Relaxed point defects in BaEr2Se4 (Pnma)

Each is one defect in a periodic cell, named by the atoms that it adds and removes. Nearby atoms may have rearranged, and its site needn't be the most stable one. Unless it was free, the lattice is the bulk crystal's, which may come from another functional.

One Se vacancy (Ba12Er24Se47, charge +2), relaxed in r2SCAN+rVV10:
83
Lattice="0 -12.4073 0 -12.664 0 0 0 0 -14.9639" pbc="T T T"
Se -4.737 -11.374 -14.614
Se -4.728 -7.232 -14.616
Se -4.727 -3.109 -14.616
Se -1.081 -11.373 -13.828
Se -1.073 -7.244 -13.75
Se -1.071 -3.093 -13.749
Er -7.323 -11.373 -13.51
Er -7.313 -7.225 -13.495
Er -7.312 -3.114 -13.494
Er -11.852 -9.317 -13.37
Er -11.851 -1.018 -13.368
Er -11.844 -5.168 -13.324
Se -10.038 -11.373 -12.59
Se -10.04 -7.242 -12.591
Se -10.039 -3.098 -12.594
Ba -3.306 -9.297 -12.532
Ba -3.295 -5.171 -12.478
Ba -3.306 -1.046 -12.532
Se -6.646 -9.301 -11.736
Se -6.623 -5.169 -11.716
Se -6.645 -1.036 -11.735
Se -0.232 -9.382 -10.672
Se -0.282 -5.17 -10.699
Se -0.233 -0.955 -10.671
Ba -9.568 -9.259 -10.063
Ba -9.569 -1.086 -10.064
Ba -9.613 -5.169 -9.969
Se -3.851 -11.373 -9.948
Se -3.707 -7.273 -9.846
Se -3.707 -3.067 -9.846
Er -1.31 -11.372 -9.084
Er -5.6 -9.267 -9.111
Er -5.502 -5.17 -9.106
Er -5.599 -1.073 -9.112
Er -0.982 -7.251 -8.975
Er -0.982 -3.087 -8.977
Se -7.556 -11.374 -8.607
Se -7.429 -7.216 -8.635
Se -7.428 -3.124 -8.636
Se -11.051 -7.297 -7.831
Se -11.054 -3.044 -7.828
Se -1.45 -9.396 -7.11
Se -1.561 -5.169 -7.13
Se -1.45 -0.944 -7.109
Se -5.244 -9.313 -6.364
Se -5.244 -1.027 -6.364
Se -5.248 -5.171 -6.34
Er -11.623 -5.172 -6.052
Er -7.116 -11.373 -5.85
Er -7.138 -7.228 -5.862
Er -7.137 -3.111 -5.863
Er -11.685 -9.104 -5.774
Er -11.684 -1.236 -5.773
Se -8.972 -9.324 -5.131
Se -8.941 -5.169 -5.089
Se -8.971 -1.016 -5.132
Ba -3.053 -11.374 -4.992
Ba -3.056 -7.239 -5.022
Ba -3.059 -3.101 -5.023
Se -12.296 -11.373 -4.3
Se -12.386 -7.118 -4.176
Se -12.389 -3.224 -4.179
Se -6.029 -11.376 -3.256
Se -6.031 -7.246 -3.266
Se -6.033 -3.097 -3.265
Ba -9.363 -11.373 -2.458
Se -2.6 -9.308 -2.414
Ba -9.37 -7.221 -2.443
Se -2.628 -5.17 -2.404
Ba -9.37 -3.115 -2.442
Se -2.6 -1.032 -2.415
Er -0.796 -11.374 -1.632
Er -5.325 -9.304 -1.505
Er -0.861 -7.23 -1.545
Er -5.334 -5.17 -1.51
Er -0.861 -3.111 -1.546
Er -5.325 -1.038 -1.505
Se -11.598 -9.291 -1.172
Se -11.598 -1.051 -1.17
Se -11.612 -5.17 -1.115
Se -7.911 -9.299 -0.38
Se -7.917 -5.169 -0.376
Se -7.911 -1.04 -0.379

One Ba vacancy (Ba11Er24Se48, charge -2), loosely relaxed in r2SCAN+rVV10:
83
Lattice="0 -12.4073 0 -12.664 0 0 0 0 -14.9639" pbc="T T T"
Se -4.769 -11.376 -14.571
Se -4.76 -7.232 -14.581
Se -4.763 -3.112 -14.582
Se -1.083 -11.374 -13.874
Se -1.079 -7.226 -13.808
Se -1.078 -3.113 -13.809
Er -7.348 -11.374 -13.473
Er -7.34 -7.236 -13.479
Er -7.341 -3.104 -13.477
Er -11.876 -9.315 -13.357
Er -11.875 -1.022 -13.356
Er -11.861 -5.169 -13.331
Se -10.063 -11.373 -12.567
Se -10.057 -7.244 -12.57
Se -10.058 -3.098 -12.569
Ba -3.28 -9.313 -12.515
Ba -3.291 -5.173 -12.49
Ba -3.282 -1.034 -12.513
Se -6.651 -9.302 -11.716
Se -6.646 -5.17 -11.715
Se -6.651 -1.036 -11.716
Se -0.314 -9.312 -10.744
Se -0.309 -5.172 -10.721
Se -0.314 -1.026 -10.741
Ba -9.626 -9.307 -9.95
Ba -9.627 -5.171 -9.959
Ba -9.626 -1.035 -9.952
Se -3.736 -11.374 -9.922
Se -3.724 -7.241 -9.895
Se -3.723 -3.103 -9.895
Er -5.527 -9.315 -9.08
Er -5.516 -5.172 -9.085
Er -5.525 -1.028 -9.082
Er -1.042 -11.373 -8.923
Er -1.006 -7.259 -8.939
Er -1.005 -3.083 -8.941
Se -7.417 -7.225 -8.656
Se -7.414 -3.115 -8.655
Se -7.421 -11.375 -8.624
Se -11.077 -11.375 -7.879
Se -11.063 -7.229 -7.86
Se -11.063 -3.113 -7.861
Se -1.578 -9.311 -7.131
Se -1.6 -5.17 -7.085
Se -1.577 -1.03 -7.133
Se -5.234 -9.302 -6.353
Se -5.234 -1.039 -6.355
Se -5.217 -5.17 -6.321
Er -11.68 -9.325 -6.004
Er -11.666 -5.171 -5.997
Er -11.679 -1.017 -6.003
Er -7.103 -7.261 -5.887
Er -7.104 -3.079 -5.885
Er -7.016 -11.373 -5.832
Se -8.931 -9.306 -5.131
Se -8.933 -5.17 -5.105
Se -8.929 -1.033 -5.131
Ba -3.028 -7.406 -4.984
Ba -3.028 -2.936 -4.984
Se -12.265 -11.375 -4.236
Se -12.343 -7.244 -4.235
Se -12.342 -3.097 -4.235
Se -6.095 -11.376 -3.193
Se -6.028 -7.243 -3.241
Se -6.03 -3.103 -3.239
Ba -9.379 -11.373 -2.502
Ba -9.374 -7.249 -2.5
Ba -9.375 -3.086 -2.5
Se -2.6 -5.172 -2.416
Se -2.619 -9.268 -2.275
Se -2.617 -1.076 -2.275
Er -0.862 -11.375 -1.747
Er -0.804 -7.249 -1.617
Er -0.805 -3.097 -1.618
Er -5.327 -9.325 -1.503
Er -5.308 -5.173 -1.499
Er -5.327 -1.018 -1.503
Se -11.579 -9.31 -1.154
Se -11.581 -1.034 -1.153
Se -11.565 -5.172 -1.137
Se -7.927 -9.298 -0.36
Se -7.915 -5.168 -0.386
Se -7.926 -1.043 -0.36

One Er vacancy (Ba12Er23Se48, charge -3), relaxed in r2SCAN+rVV10:
83
Lattice="0 -12.4073 0 -12.664 0 0 0 0 -14.9639" pbc="T T T"
Se -4.733 -7.246 -14.577
Se -4.736 -3.095 -14.578
Se -4.732 -11.374 -14.534
Se -1.084 -11.373 -13.839
Se -1.082 -7.242 -13.817
Se -1.081 -3.095 -13.817
Er -7.331 -11.371 -13.472
Er -7.321 -7.25 -13.487
Er -7.322 -3.09 -13.485
Er -11.86 -9.312 -13.358
Er -11.859 -1.023 -13.356
Er -11.866 -5.168 -13.335
Se -10.057 -11.372 -12.568
Se -10.057 -7.242 -12.576
Se -10.058 -3.097 -12.576
Ba -3.297 -9.308 -12.46
Ba -3.299 -5.172 -12.481
Ba -3.3 -1.036 -12.458
Se -6.624 -9.284 -11.735
Se -6.646 -5.17 -11.719
Se -6.626 -1.051 -11.737
Se -0.3 -9.313 -10.738
Se -0.319 -5.17 -10.736
Se -0.301 -1.026 -10.738
Ba -9.614 -5.17 -9.955
Se -3.703 -11.372 -9.86
Ba -9.573 -9.334 -9.922
Se -3.734 -7.242 -9.895
Se -3.735 -3.101 -9.894
Ba -9.574 -1.009 -9.923
Er -5.523 -5.172 -9.067
Er -5.58 -9.371 -9.009
Er -1.027 -7.253 -8.969
Er -1.027 -3.086 -8.97
Er -5.577 -0.971 -9.015
Er -0.987 -11.374 -8.937
Se -7.418 -11.375 -8.648
Se -7.429 -7.223 -8.645
Se -7.425 -3.116 -8.642
Se -11.094 -7.229 -7.88
Se -11.096 -3.111 -7.882
Se -11.068 -11.374 -7.844
Se -1.559 -9.302 -7.11
Se -1.578 -5.169 -7.126
Se -1.558 -1.037 -7.109
Se -5.193 -9.198 -6.341
Se -5.278 -5.169 -6.314
Se -5.197 -1.14 -6.344
Er -11.601 -9.294 -5.964
Er -11.624 -5.17 -5.997
Er -11.599 -1.048 -5.964
Er -7.131 -7.326 -5.858
Er -7.133 -3.011 -5.853
Ba -3.236 -11.373 -5.075
Se -9.013 -9.182 -5.059
Se -8.934 -5.171 -5.097
Se -9.014 -1.155 -5.057
Ba -3.067 -7.228 -5.027
Ba -3.068 -3.109 -5.028
Se -12.387 -11.375 -4.26
Se -12.405 -7.206 -4.241
Se -12.409 -3.133 -4.243
Se -5.972 -11.373 -3.217
Se -6.019 -7.23 -3.214
Se -6.017 -3.114 -3.211
Ba -9.232 -11.371 -2.726
Ba -9.382 -7.233 -2.506
Ba -9.382 -3.102 -2.507
Se -2.601 -9.31 -2.39
Se -2.6 -1.031 -2.391
Se -2.608 -5.172 -2.349
Er -0.776 -11.375 -1.666
Er -0.797 -7.258 -1.633
Er -0.8 -3.087 -1.633
Er -5.334 -9.358 -1.509
Er -5.328 -5.171 -1.474
Er -5.333 -0.981 -1.512
Se -11.554 -9.32 -1.162
Se -11.556 -1.024 -1.161
Se -11.588 -5.17 -1.137
Se -7.926 -9.315 -0.379
Se -7.921 -5.168 -0.365
Se -7.923 -1.025 -0.378

One Er vacancy (Ba12Er23Se48, charge -2, atomic moments summing to 0.6 μB), relaxed in r2SCAN+rVV10:
83
Lattice="0 -12.4073 0 -12.664 0 0 0 0 -14.9639" pbc="T T T"
Se -4.744 -7.255 -14.571
Se -4.745 -3.088 -14.573
Se -4.736 -11.374 -14.54
Se -1.082 -11.373 -13.838
Se -1.08 -7.244 -13.816
Se -1.079 -3.093 -13.816
Er -7.343 -11.374 -13.497
Er -7.329 -7.252 -13.479
Er -7.329 -3.089 -13.477
Er -11.858 -9.313 -13.364
Er -11.858 -1.023 -13.361
Er -11.867 -5.168 -13.34
Se -10.056 -11.372 -12.554
Se -10.057 -7.24 -12.572
Se -10.056 -3.098 -12.572
Ba -3.292 -9.31 -12.472
Ba -3.295 -5.172 -12.5
Ba -3.292 -1.033 -12.472
Se -6.64 -9.321 -11.706
Se -6.646 -5.169 -11.718
Se -6.64 -1.02 -11.707
Se -0.308 -9.312 -10.737
Se -0.318 -5.171 -10.734
Se -0.309 -1.025 -10.736
Ba -9.619 -5.168 -9.952
Se -3.699 -11.373 -9.86
Ba -9.617 -9.3 -9.929
Se -3.715 -7.217 -9.904
Se -3.718 -3.118 -9.902
Ba -9.616 -1.037 -9.929
Er -5.527 -5.17 -9.073
Er -5.5 -9.297 -9.023
Er -1.014 -7.249 -8.963
Er -1.015 -3.093 -8.97
Er -5.502 -1.037 -9.024
Er -0.985 -11.37 -8.941
Se -7.351 -11.366 -8.716
Se -7.42 -7.229 -8.642
Se -7.42 -3.105 -8.64
Se -11.091 -7.225 -7.87
Se -11.095 -3.113 -7.871
Se -11.053 -11.376 -7.843
Se -1.57 -9.303 -7.108
Se -1.587 -5.169 -7.123
Se -1.575 -1.036 -7.109
Se -5.237 -9.226 -6.345
Se -5.282 -5.174 -6.318
Se -5.223 -1.108 -6.344
Er -11.605 -9.288 -5.958
Er -11.64 -5.17 -5.992
Er -11.607 -1.051 -5.961
Er -7.161 -7.307 -5.848
Er -7.154 -3.033 -5.848
Ba -3.204 -11.367 -5.051
Se -9.015 -9.189 -5.065
Se -8.947 -5.167 -5.098
Se -9.014 -1.157 -5.067
Ba -3.065 -7.231 -5.015
Ba -3.067 -3.109 -5.016
Se -12.382 -11.375 -4.262
Se -12.407 -7.208 -4.241
Se -12.409 -3.13 -4.243
Se -5.971 -11.378 -3.226
Se -6.017 -7.23 -3.217
Se -6.019 -3.116 -3.215
Ba -9.236 -11.372 -2.725
Ba -9.38 -7.234 -2.507
Ba -9.381 -3.108 -2.503
Se -2.602 -9.309 -2.386
Se -2.602 -1.033 -2.389
Se -2.614 -5.171 -2.346
Er -0.773 -11.376 -1.663
Er -0.798 -7.256 -1.629
Er -0.798 -3.088 -1.628
Er -5.331 -9.357 -1.511
Er -5.327 -5.172 -1.471
Er -5.329 -0.985 -1.51
Se -11.554 -9.318 -1.167
Se -11.554 -1.026 -1.165
Se -11.586 -5.172 -1.14
Se -7.924 -9.312 -0.377
Se -7.918 -5.171 -0.351
Se -7.924 -1.031 -0.379

One interstitial Se atom (Ba12Er24Se49, charge -2), relaxed in r2SCAN+rVV10:
85
Lattice="0 -12.4073 0 -12.664 0 0 0 0 -14.9639" pbc="T T T"
Se -4.777 -11.345 -14.655
Se -4.776 -7.269 -14.655
Se -4.688 -3.105 -14.749
Se -1.073 -11.364 -13.869
Se -1.074 -7.247 -13.867
Se -1.076 -3.101 -13.855
Er -7.406 -11.335 -13.578
Er -7.404 -7.276 -13.578
Er -11.883 -9.305 -13.39
Er -11.849 -5.147 -13.351
Er -11.848 -1.055 -13.35
Er -7.065 -3.101 -13.201
Ba -3.277 -0.955 -12.656
Se -10.113 -11.351 -12.626
Se -10.114 -7.258 -12.63
Ba -3.275 -5.253 -12.647
Se -10.009 -3.102 -12.598
Ba -3.308 -9.309 -12.514
Se -6.643 -9.307 -11.789
Se -6.908 -5.471 -11.689
Se -6.912 -0.734 -11.689
Se -4.885 -3.101 -11.193
Se -0.31 -9.306 -10.759
Se -0.369 -5.13 -10.743
Se -0.368 -1.076 -10.743
Ba -9.581 -9.305 -10.006
Ba -9.665 -5.187 -9.97
Ba -9.666 -1.018 -9.968
Se -3.716 -11.396 -9.923
Se -3.715 -7.22 -9.922
Er -5.545 -9.307 -9.153
Er -5.497 -5.034 -9.205
Er -5.496 -1.172 -9.206
Er -1.011 -11.374 -8.995
Er -1.011 -7.239 -8.993
Er -1.005 -3.103 -8.872
Se -7.406 -11.372 -8.662
Se -7.406 -7.24 -8.661
Se -7.525 -3.103 -8.621
Se -3.635 -3.104 -8.391
Se -11.055 -11.35 -7.882
Se -11.055 -7.263 -7.883
Se -11.073 -3.104 -7.817
Se -1.585 -9.307 -7.128
Se -1.463 -5.295 -7.038
Se -1.463 -0.911 -7.04
Se -5.255 -9.306 -6.374
Se -5.321 -5.246 -6.329
Se -5.32 -0.962 -6.331
Er -11.65 -9.306 -6.023
Er -11.602 -5.192 -5.976
Er -11.601 -1.015 -5.976
Er -7.165 -11.358 -5.919
Er -7.167 -7.255 -5.918
Er -7.114 -3.102 -5.892
Ba -3.061 -3.103 -5.151
Se -8.966 -9.308 -5.066
Se -8.92 -5.166 -5.071
Se -8.92 -1.038 -5.069
Ba -3.071 -11.373 -5.04
Ba -3.07 -7.241 -5.04
Se -12.326 -11.353 -4.238
Se -12.326 -7.261 -4.238
Se -12.334 -3.103 -4.247
Se -6.041 -11.364 -3.286
Se -6.043 -7.255 -3.284
Se -6.031 -3.103 -3.287
Ba -9.373 -11.405 -2.491
Ba -9.373 -7.203 -2.492
Se -2.609 -9.307 -2.428
Se -2.611 -5.183 -2.438
Ba -9.347 -3.101 -2.441
Se -2.612 -1.023 -2.435
Er -0.799 -11.379 -1.664
Er -0.8 -7.238 -1.663
Er -0.825 -3.105 -1.672
Er -5.337 -9.308 -1.555
Er -5.361 -5.176 -1.543
Er -5.363 -1.032 -1.541
Se -11.58 -9.307 -1.189
Se -11.591 -5.164 -1.163
Se -11.59 -1.043 -1.162
Se -7.957 -9.306 -0.485
Se -7.889 -5.117 -0.353
Se -7.889 -1.088 -0.353

One interstitial Se atom (Ba12Er24Se49, charge -1, atomic moments summing to 0.6 μB), relaxed in r2SCAN+rVV10:
85
Lattice="0 -12.4073 0 -12.664 0 0 0 0 -14.9639" pbc="T T T"
Se -4.795 -11.341 -14.661
Se -4.794 -7.273 -14.66
Se -4.759 -3.105 -14.681
Se -1.077 -11.35 -13.862
Se -1.078 -7.262 -13.862
Se -1.096 -3.102 -13.858
Er -7.395 -11.35 -13.543
Er -7.394 -7.261 -13.543
Er -11.866 -9.304 -13.381
Er -11.878 -5.163 -13.358
Er -7.291 -3.102 -13.436
Er -11.877 -1.039 -13.357
Ba -3.286 -5.272 -12.684
Ba -3.288 -0.938 -12.691
Se -10.097 -11.364 -12.605
Se -10.098 -7.245 -12.605
Se -10.065 -3.103 -12.61
Ba -3.309 -9.309 -12.517
Se -6.652 -9.305 -11.773
Se -6.817 -5.294 -11.753
Se -6.818 -0.909 -11.752
Se -4.52 -3.102 -10.915
Se -0.31 -9.306 -10.76
Se -0.367 -5.135 -10.744
Se -0.365 -1.071 -10.743
Ba -9.596 -9.305 -9.984
Ba -9.643 -5.18 -9.982
Ba -9.642 -1.025 -9.983
Se -3.718 -11.402 -9.925
Se -3.719 -7.214 -9.924
Er -5.503 -5.08 -9.157
Er -5.502 -1.125 -9.158
Er -5.529 -9.307 -9.146
Er -1.005 -11.374 -8.993
Er -1.006 -7.239 -8.992
Er -0.948 -3.102 -8.892
Se -7.4 -11.382 -8.679
Se -7.4 -7.231 -8.68
Se -7.491 -3.103 -8.628
Se -3.637 -3.103 -8.39
Se -11.056 -11.362 -7.884
Se -11.057 -7.251 -7.885
Se -11.051 -3.103 -7.826
Se -1.592 -9.307 -7.134
Se -1.476 -5.268 -7.043
Se -1.475 -0.938 -7.044
Se -5.255 -9.307 -6.376
Se -5.309 -5.236 -6.31
Se -5.31 -0.971 -6.311
Er -11.657 -9.307 -6.031
Er -11.606 -5.194 -5.979
Er -11.605 -1.013 -5.978
Er -7.165 -11.356 -5.92
Er -7.165 -7.256 -5.921
Er -7.122 -3.103 -5.888
Se -8.967 -9.306 -5.093
Se -8.921 -5.171 -5.083
Ba -3.049 -3.104 -5.076
Se -8.92 -1.034 -5.082
Ba -3.064 -11.369 -5.036
Ba -3.064 -7.247 -5.037
Se -12.339 -11.352 -4.244
Se -12.338 -7.262 -4.245
Se -12.339 -3.103 -4.249
Se -6.049 -11.37 -3.288
Se -6.052 -7.246 -3.287
Se -6.033 -3.105 -3.282
Ba -9.387 -11.383 -2.507
Ba -9.388 -7.226 -2.507
Ba -9.376 -3.1 -2.482
Se -2.622 -9.307 -2.418
Se -2.622 -5.181 -2.416
Se -2.622 -1.027 -2.414
Er -0.803 -11.372 -1.66
Er -0.803 -7.245 -1.66
Er -0.816 -3.105 -1.663
Er -5.359 -9.307 -1.56
Er -5.363 -5.176 -1.543
Er -5.363 -1.032 -1.543
Se -11.584 -9.307 -1.183
Se -11.595 -5.169 -1.164
Se -11.595 -1.038 -1.163
Se -7.961 -9.305 -0.448
Se -7.932 -5.155 -0.403
Se -7.931 -1.05 -0.402

One interstitial Ba atom (Ba13Er24Se48, charge +2), loosely relaxed in r2SCAN+rVV10:
85
Lattice="0 -12.4073 0 -12.664 0 0 0 0 -14.9639" pbc="T T T"
Ba -10.072 -3.069 -14.903
Se -4.742 -11.351 -14.607
Se -4.741 -7.213 -14.607
Se -4.613 -3.082 -14.6
Se -1.137 -11.278 -13.807
Se -1.126 -7.272 -13.802
Se -0.921 -3.077 -13.793
Er -7.314 -11.326 -13.474
Er -7.312 -7.244 -13.471
Er -11.827 -9.276 -13.321
Er -7.017 -3.083 -13.271
Er -11.995 -5.338 -13.13
Er -12.018 -0.797 -13.143
Se -10.037 -11.361 -12.547
Ba -3.335 -9.281 -12.466
Se -10.032 -7.211 -12.54
Ba -3.269 -5.164 -12.464
Ba -3.273 -0.999 -12.467
Se -10.003 -3.09 -12.049
Se -6.64 -9.286 -11.709
Se -6.567 -5.234 -11.68
Se -6.576 -0.927 -11.679
Se -0.295 -9.284 -10.718
Se -0.347 -5.166 -10.641
Se -0.345 -0.998 -10.644
Se -3.696 -11.341 -9.871
Ba -9.608 -9.285 -9.913
Se -3.697 -7.232 -9.869
Se -3.708 -3.08 -9.892
Ba -9.583 -5.209 -9.762
Ba -9.586 -0.958 -9.776
Er -5.493 -9.287 -9.082
Er -5.459 -5.173 -9.073
Er -5.463 -0.989 -9.074
Er -1.016 -11.308 -8.928
Er -1.018 -7.263 -8.927
Er -1.037 -3.082 -8.912
Se -7.347 -3.082 -8.694
Se -7.369 -11.33 -8.623
Se -7.363 -7.24 -8.618
Se -11.099 -11.321 -7.813
Se -11.103 -7.253 -7.81
Se -11.115 -3.08 -7.822
Se -1.596 -9.286 -7.063
Se -1.621 -5.159 -7.093
Se -1.621 -1.003 -7.096
Se -5.219 -9.284 -6.317
Se -5.226 -5.169 -6.318
Se -5.223 -0.994 -6.32
Er -11.717 -5.17 -6.004
Er -7.039 -3.079 -5.983
Er -11.715 -0.993 -6.004
Er -7.111 -11.317 -5.867
Er -11.665 -9.287 -5.942
Er -7.112 -7.254 -5.863
Se -8.932 -5.177 -5.288
Se -8.933 -0.98 -5.284
Se -8.939 -9.287 -5.067
Ba -3.049 -11.351 -5.001
Ba -3.049 -7.217 -5.002
Ba -3.044 -3.079 -5.015
Se -12.365 -11.363 -4.206
Se -12.365 -7.209 -4.208
Se -12.356 -3.08 -4.215
Se -6.004 -3.081 -3.285
Se -6.047 -11.368 -3.236
Se -6.048 -7.199 -3.234
Ba -9.282 -3.079 -3.056
Ba -9.377 -11.359 -2.481
Ba -9.377 -7.207 -2.482
Se -2.671 -9.279 -2.412
Se -2.602 -5.153 -2.407
Se -2.603 -1.005 -2.405
Er -0.865 -11.276 -1.638
Er -0.859 -7.282 -1.633
Er -0.887 -3.08 -1.634
Er -5.367 -9.281 -1.488
Er -5.276 -5.154 -1.521
Er -5.277 -1.004 -1.521
Se -11.679 -0.881 -1.151
Se -11.591 -9.283 -1.136
Se -11.67 -5.267 -1.148
Se -7.952 -9.283 -0.365
Se -7.824 -5.1 -0.355
Se -7.824 -1.059 -0.358

One interstitial Er atom (Ba12Er25Se48, charge +3), relaxed in r2SCAN+rVV10:
85
Lattice="0 -12.4073 0 -12.664 0 0 0 0 -14.9639" pbc="T T T"
Er -2.698 -1.031 -14.949
Se -4.715 -11.542 -14.601
Se -4.694 -7.238 -14.573
Se -4.715 -2.932 -14.601
Se -1.138 -11.439 -13.89
Se -1.138 -3.032 -13.892
Se -1.105 -7.235 -13.816
Er -7.288 -7.236 -13.467
Er -7.365 -11.384 -13.43
Er -7.364 -3.089 -13.429
Er -11.857 -9.249 -13.312
Er -11.856 -5.221 -13.31
Er -11.775 -1.031 -13.349
Se -10.07 -11.352 -12.587
Se -10.039 -7.236 -12.606
Se -10.07 -3.119 -12.588
Ba -3.307 -9.33 -12.445
Ba -3.308 -5.151 -12.444
Ba -3.352 -1.042 -11.86
Se -6.612 -9.328 -11.722
Se -6.612 -5.142 -11.72
Se -6.647 -1.032 -11.659
Se -0.334 -9.334 -10.767
Se -0.335 -5.138 -10.767
Se -0.288 -1.032 -10.737
Ba -9.616 -9.301 -9.964
Ba -9.615 -5.173 -9.964
Se -3.73 -7.238 -9.884
Ba -9.617 -1.033 -9.949
Se -3.728 -11.344 -9.653
Se -3.727 -3.132 -9.644
Er -5.553 -9.273 -9.066
Er -5.553 -5.202 -9.067
Er -1.01 -7.236 -9.001
Er -0.947 -11.36 -8.93
Er -0.945 -3.112 -8.929
Er -5.618 -1.033 -8.947
Se -7.438 -11.353 -8.622
Se -7.443 -7.237 -8.62
Se -7.437 -3.12 -8.622
Se -11.032 -11.356 -7.86
Se -11.074 -7.238 -7.904
Se -11.031 -3.117 -7.859
Se -1.557 -9.277 -7.127
Se -1.556 -5.195 -7.126
Se -1.538 -1.031 -7.104
Se -5.273 -9.286 -6.315
Se -5.273 -5.189 -6.315
Se -5.292 -1.032 -6.235
Er -11.632 -9.26 -6.021
Er -11.631 -5.214 -6.022
Er -11.592 -1.033 -6.045
Er -7.184 -11.345 -5.87
Er -7.151 -7.237 -5.854
Er -7.183 -3.128 -5.87
Ba -3.057 -11.327 -5.128
Se -8.951 -9.289 -5.063
Se -8.95 -5.184 -5.063
Ba -3.057 -3.145 -5.129
Ba -3.03 -7.237 -5.034
Se -8.929 -1.032 -5.04
Se -12.331 -11.373 -4.312
Se -12.333 -3.101 -4.312
Se -12.332 -7.236 -4.218
Se -6.038 -11.289 -3.263
Se -6.036 -3.188 -3.262
Se -5.986 -7.238 -3.222
Se -2.628 -1.034 -2.567
Ba -9.366 -11.345 -2.485
Ba -9.306 -7.236 -2.455
Ba -9.367 -3.125 -2.486
Se -2.588 -9.318 -2.405
Se -2.587 -5.156 -2.405
Er -0.625 -11.203 -1.804
Er -0.624 -3.273 -1.802
Er -5.657 -1.033 -1.668
Er -0.809 -7.239 -1.633
Er -5.29 -9.275 -1.488
Er -5.288 -5.201 -1.488
Se -11.646 -1.033 -1.18
Se -11.525 -9.263 -1.109
Se -11.525 -5.213 -1.108
Se -7.848 -9.333 -0.343
Se -7.847 -5.138 -0.345
Se -8.036 -1.033 -0.343

One interstitial Er atom (Ba12Er25Se48, charge +2, atomic moments summing to 0.6 μB), relaxed in r2SCAN+rVV10:
85
Lattice="0 -12.4073 0 -12.664 0 0 0 0 -14.9639" pbc="T T T"
Er -2.699 -1.031 -14.939
Se -4.717 -11.517 -14.594
Se -4.699 -7.238 -14.573
Se -4.716 -2.957 -14.598
Se -1.143 -11.406 -13.897
Se -1.145 -3.064 -13.897
Se -1.108 -7.236 -13.813
Er -7.294 -7.235 -13.47
Er -7.366 -11.386 -13.436
Er -7.365 -3.089 -13.438
Er -11.833 -1.03 -13.355
Er -11.868 -9.266 -13.327
Er -11.869 -5.203 -13.323
Se -10.074 -11.365 -12.59
Se -10.048 -7.235 -12.614
Se -10.073 -3.107 -12.595
Ba -3.3 -9.332 -12.457
Ba -3.301 -5.15 -12.456
Ba -3.327 -1.041 -11.871
Se -6.614 -9.325 -11.72
Se -6.613 -5.144 -11.716
Se -6.637 -1.033 -11.667
Se -0.335 -9.332 -10.761
Se -0.337 -5.141 -10.76
Se -0.293 -1.033 -10.724
Ba -9.619 -9.304 -9.986
Ba -9.618 -5.168 -9.986
Ba -9.618 -1.035 -9.97
Se -3.733 -7.239 -9.884
Se -3.729 -11.339 -9.653
Se -3.728 -3.136 -9.644
Er -5.557 -9.272 -9.069
Er -5.554 -5.204 -9.067
Er -1.014 -7.238 -8.999
Er -5.614 -1.033 -8.962
Er -0.951 -11.358 -8.927
Er -0.949 -3.113 -8.926
Se -7.439 -11.356 -8.619
Se -7.45 -7.236 -8.621
Se -7.438 -3.119 -8.62
Se -11.035 -11.358 -7.863
Se -11.076 -7.238 -7.903
Se -11.034 -3.115 -7.861
Se -1.56 -9.278 -7.122
Se -1.56 -5.195 -7.121
Se -1.545 -1.032 -7.1
Se -5.267 -9.288 -6.317
Se -5.266 -5.185 -6.315
Se -5.288 -1.032 -6.247
Er -11.633 -9.262 -6.02
Er -11.631 -5.212 -6.021
Er -11.602 -1.032 -6.042
Er -7.179 -11.345 -5.862
Er -7.144 -7.236 -5.854
Er -7.179 -3.126 -5.864
Ba -3.055 -11.332 -5.108
Se -8.949 -9.286 -5.067
Se -8.948 -5.185 -5.067
Ba -3.054 -3.137 -5.112
Se -8.933 -1.032 -5.054
Ba -3.031 -7.236 -5.02
Se -12.327 -11.368 -4.306
Se -12.326 -3.107 -4.307
Se -12.333 -7.236 -4.221
Se -6.033 -11.297 -3.261
Se -6.037 -3.181 -3.262
Se -5.988 -7.238 -3.223
Se -2.595 -1.036 -2.572
Ba -9.361 -11.355 -2.476
Ba -9.363 -3.116 -2.477
Se -2.588 -9.311 -2.406
Ba -9.31 -7.234 -2.448
Se -2.586 -5.163 -2.407
Er -0.637 -11.208 -1.787
Er -0.638 -3.265 -1.788
Er -0.805 -7.237 -1.619
Er -5.606 -1.036 -1.635
Er -5.288 -9.281 -1.479
Er -5.286 -5.194 -1.478
Se -11.64 -1.032 -1.178
Se -11.516 -9.264 -1.123
Se -11.518 -5.209 -1.12
Se -7.852 -9.331 -0.346
Se -7.851 -5.142 -0.35
Se -8.014 -1.033 -0.341
